Relaxed structures: F-43m AlAs(110) on R-3m RbHoSe2(11-20)

5 cells of AlAs(110) on 2 of RbHoSe2(11-20), with [1-1-2] along [1-100]; the film is strained by +4.2% and −3.4% in the plane and −0.3% along its normal. The learned potential PET-MAD placed the film on the substrate, for up to three pairs of terminations. DFT then relaxed up to 6 Å on each side of the interface, with the rest of the substrate held and the rest of the film rigid, and the same atoms of each slab alone.

The interface (45 Al, 45 As, 18 Ho, 18 Rb and 36 Se atoms), relaxed in r2SCAN+rVV10:
162
Lattice="7.2334 0 0 -2.4111 15.7972 0 0 0 50.4" pbc="T T F"
Rb 0.003 0.002 7.324
Rb 2.414 7.9 7.324
Se 2.585 2.485 7.577
Se -0.166 5.41 7.575
Se 4.997 10.384 7.577
Se 2.245 13.309 7.575
Ho 4.825 3.951 8.073
Ho 0.003 11.85 8.073
Ho 1.207 3.949 9.608
Rb -1.202 7.897 9.642
Ho 3.619 11.848 9.608
Rb 1.209 15.795 9.642
Se 6.092 2.296 9.827
Se 3.555 5.603 9.825
Se 1.27 10.195 9.827
Se -1.267 13.502 9.825
Se 2.418 2.407 11.855
Ho 4.823 3.95 11.941
Se -0.004 5.49 11.855
Rb 2.415 7.897 11.92
Se 4.829 10.306 11.855
Ho 0 11.849 11.941
Se 2.407 13.388 11.855
Rb -2.408 15.795 11.92
Rb 3.617 0 13.983
Se 6.028 2.397 13.983
Ho 1.206 3.949 13.983
Se 3.617 5.501 13.983
Rb -1.206 7.899 13.983
Se 1.206 10.296 13.983
Ho 3.617 11.848 13.983
Se -1.206 13.4 13.983
Rb 0 0 16.071
Se 2.411 2.397 16.071
Ho 4.822 3.949 16.071
Se 0 5.501 16.071
Rb 2.411 7.899 16.071
Se 4.822 10.296 16.071
Ho 0 11.848 16.071
Se 2.411 13.4 16.071
Rb 3.617 0 18.159
Se 6.028 2.397 18.159
Ho 1.206 3.949 18.159
Se 3.617 5.501 18.159
Rb -1.206 7.899 18.159
Se 1.206 10.296 18.159
Ho 3.617 11.848 18.159
Se -1.206 13.4 18.159
Ho 4.787 3.909 20.217
Se -0.03 5.465 20.151
Rb 2.403 7.888 20.191
Ho 0.042 11.9 20.21
Rb -0.001 0.019 20.276
Se 2.392 2.374 20.31
Se 4.84 10.362 20.254
Se 2.455 13.41 20.351
Rb 6.01 7.863 22.041
Se 3.547 5.51 22.22
Se 1.295 10.334 22.221
Se 6.018 2.309 22.371
Ho 1.121 4.04 22.376
Ho 3.676 11.801 22.423
Se -1.212 13.468 22.36
Rb 3.622 0.056 22.902
Se -0.299 5.644 24.056
Ho 4.87 3.992 24.186
Rb 2.247 7.9 24.187
Ho 0.019 11.882 24.197
Se 5.324 10 24.287
Se 2.489 13.068 24.741
Se 2.277 2.934 24.789
Rb -2.088 15.722 24.972
As 3.556 0.049 26.746
As -1.024 12.758 26.726
As 6.062 3.213 26.759
Al 1.246 3.921 26.807
As 3.304 9.567 26.85
Al 5.593 10.358 26.822
As 1.255 6.349 26.867
Al 1.377 13.452 26.964
Al 5.581 1.014 27.529
Al 3.295 7.32 27.61
As -0.114 9.51 28.725
Al 2.463 0.743 28.828
As 2.463 3.156 28.828
Al 4.843 3.886 28.831
Al 4.96 13.316 28.82
Al 0.102 7.085 28.855
Al 2.285 10.196 28.925
As 2.574 12.609 28.9
As -2.339 15.757 28.869
As 4.979 6.294 28.959
As 6.083 3.145 30.846
Al 1.246 3.889 30.845
Al -1.209 10.181 30.833
Al 6.051 0.719 30.896
As 1.258 6.317 30.888
Al 3.641 7.04 30.916
As 3.621 9.464 30.879
As -1.111 12.617 30.866
Al 1.275 13.369 30.856
As 1.247 15.791 30.858
Al 2.438 0.721 32.865
As 2.466 3.142 32.865
Al 4.849 3.881 32.865
As 4.877 6.301 32.865
Al 0.027 7.04 32.865
As 0.054 9.461 32.865
Al 2.438 10.199 32.865
As 2.466 12.62 32.865
Al 4.849 13.359 32.865
As -2.357 15.78 32.865
Al 6.055 0.721 34.863
As 6.082 3.142 34.862
Al 1.233 3.881 34.863
As 1.26 6.301 34.862
Al 3.644 7.04 34.863
As 3.671 9.461 34.862
Al -1.178 10.199 34.863
As -1.151 12.62 34.862
Al 1.233 13.359 34.863
As 1.26 15.78 34.862
Al 2.438 0.721 36.86
As 2.466 3.142 36.86
Al 4.849 3.881 36.86
As 4.877 6.301 36.86
Al 0.027 7.04 36.86
As 0.054 9.461 36.86
Al 2.438 10.199 36.86
As 2.466 12.62 36.86
Al 4.849 13.359 36.86
As -2.357 15.78 36.86
Al 6.043 0.73 38.836
Al 1.221 3.889 38.836
Al 3.632 7.049 38.836
Al -1.19 10.208 38.836
Al 1.221 13.368 38.836
As 3.65 -0.001 38.872
As 6.061 3.158 38.872
As 1.239 6.317 38.872
As 3.65 9.477 38.872
As -1.172 12.636 38.872
As 2.481 3.145 40.831
As 4.892 6.305 40.831
As 0.07 9.464 40.831
As 2.481 12.624 40.831
As -2.342 15.783 40.831
Al 2.459 0.725 40.941
Al 4.87 3.885 40.941
Al 0.047 7.044 40.941
Al 2.459 10.203 40.941
Al 4.87 13.363 40.941
Al 5.707 0.984 42.359
Al 0.885 4.144 42.359
Al 3.296 7.303 42.359
Al -1.526 10.463 42.359
Al 0.885 13.622 42.359
As 3.56 0.097 43.051
As 5.971 3.257 43.051
As 1.149 6.416 43.051
As 3.56 9.576 43.051
As -1.262 12.735 43.051

The strained slab of F-43m AlAs(110) alone (45 Al and 45 As atoms), relaxed in r2SCAN+rVV10:
90
Lattice="7.2334 0 0 -2.4111 15.7972 0 0 0 30.24" pbc="T T F"
As 3.566 0.081 6.927
As 5.977 3.241 6.927
As 1.155 6.4 6.927
As 3.566 9.56 6.927
As -1.256 12.719 6.927
Al 5.724 0.96 7.609
Al 0.901 4.12 7.61
Al 3.313 7.279 7.61
Al -1.51 10.439 7.61
Al 0.902 13.598 7.609
Al 2.473 0.713 9.042
Al 4.884 3.872 9.042
Al 0.062 7.032 9.042
Al 2.473 10.191 9.042
Al 4.884 13.35 9.042
As 2.495 3.135 9.145
As 4.906 6.295 9.145
As 0.084 9.455 9.145
As 2.495 12.614 9.145
As -2.327 15.773 9.145
Al 6.059 0.714 11.144
As 6.073 3.144 11.105
Al 1.236 3.873 11.144
As 1.251 6.304 11.105
Al 3.648 7.033 11.144
As 3.662 9.463 11.105
Al -1.174 10.192 11.144
As -1.161 12.623 11.105
Al 1.237 13.351 11.144
As 1.251 15.782 11.105
Al 2.45 0.71 13.122
As 2.477 3.131 13.122
Al 4.861 3.869 13.122
As 4.888 6.29 13.122
Al 0.039 7.029 13.122
As 0.066 9.45 13.122
Al 2.45 10.188 13.122
As 2.477 12.609 13.122
Al 4.861 13.348 13.122
As -2.345 15.769 13.122
Al 6.066 0.71 15.119
As 6.093 3.131 15.119
Al 1.244 3.869 15.119
As 1.271 6.29 15.119
Al 3.655 7.029 15.119
As 3.682 9.45 15.119
Al -1.167 10.188 15.119
As -1.14 12.609 15.119
Al 1.244 13.348 15.119
As 1.271 15.769 15.119
Al 2.45 0.71 17.116
As 2.477 3.131 17.116
Al 4.861 3.869 17.116
As 4.888 6.29 17.116
Al 0.039 7.029 17.116
As 0.066 9.45 17.116
Al 2.45 10.188 17.116
As 2.477 12.609 17.116
Al 4.861 13.348 17.116
As -2.345 15.769 17.116
Al 6.055 0.719 19.092
As 6.073 3.147 19.129
Al 1.233 3.878 19.092
As 1.25 6.306 19.129
Al 3.644 7.038 19.092
As 3.662 9.466 19.129
Al -1.179 10.197 19.092
As -1.161 12.625 19.129
Al 1.232 13.357 19.092
As 1.251 15.785 19.129
As 2.492 3.134 21.088
As 4.903 6.294 21.088
As 0.081 9.453 21.088
As 2.492 12.613 21.088
As -2.33 15.772 21.088
Al 2.47 0.714 21.198
Al 4.881 3.873 21.198
Al 0.059 7.033 21.198
Al 2.47 10.192 21.198
Al 4.881 13.352 21.198
Al 5.718 0.973 22.615
Al 0.896 4.133 22.615
Al 3.307 7.292 22.615
Al -1.515 10.452 22.615
Al 0.896 13.611 22.615
As 3.571 0.086 23.307
As 5.982 3.246 23.307
As 1.16 6.405 23.307
As 3.571 9.565 23.307
As -1.251 12.724 23.307
